Relaxed crystal structures

PmHBr2 (P63/mmc), relaxed in rev-vdW-DF2:
{"group": "P6_3/mmc", "cell": {"a": 3.937, "c": 13.985}, "sites": [["Pm", "2b", 0, 0, 0.25], ["H", "2c", "1/3", "2/3", 0.25], ["Br", "4f", "1/3", "2/3", 0.6111]]}

ThOBr2 (P63/mmc), relaxed in rev-vdW-DF2:
{"group": "P6_3/mmc", "cell": {"a": 3.98, "c": 14.641}, "sites": [["Th", "2b", 0, 0, 0.25], ["O", "2c", "1/3", "2/3", 0.25], ["Br", "4f", "1/3", "2/3", 0.6055]]}

NaHCl2 (P63/mmc), relaxed in rev-vdW-DF2:
{"group": "P6_3/mmc", "cell": {"a": 4.268, "c": 11.991}, "sites": [["Na", "2b", 0, 0, 0.25], ["H", "2c", "1/3", "2/3", 0.25], ["Cl", "4f", "1/3", "2/3", 0.3795]]}

LaHCl2 (P63/mmc), relaxed in rev-vdW-DF2:
{"group": "P6_3/mmc", "cell": {"a": 4.031, "c": 12.807}, "sites": [["La", "2b", 0, 0, 0.25], ["H", "2c", "1/3", "2/3", 0.25], ["Cl", "4f", "1/3", "2/3", 0.6114]]}

NaN3 (P63/mmc), relaxed in rev-vdW-DF2:
{"group": "P6_3/mmc", "cell": {"a": 4.342, "c": 9.19}, "sites": [["Na", "2b", 0, 0, 0.25], ["N", "2c", "1/3", "2/3", 0.25], ["N", "4f", "1/3", "2/3", 0.3803]]}
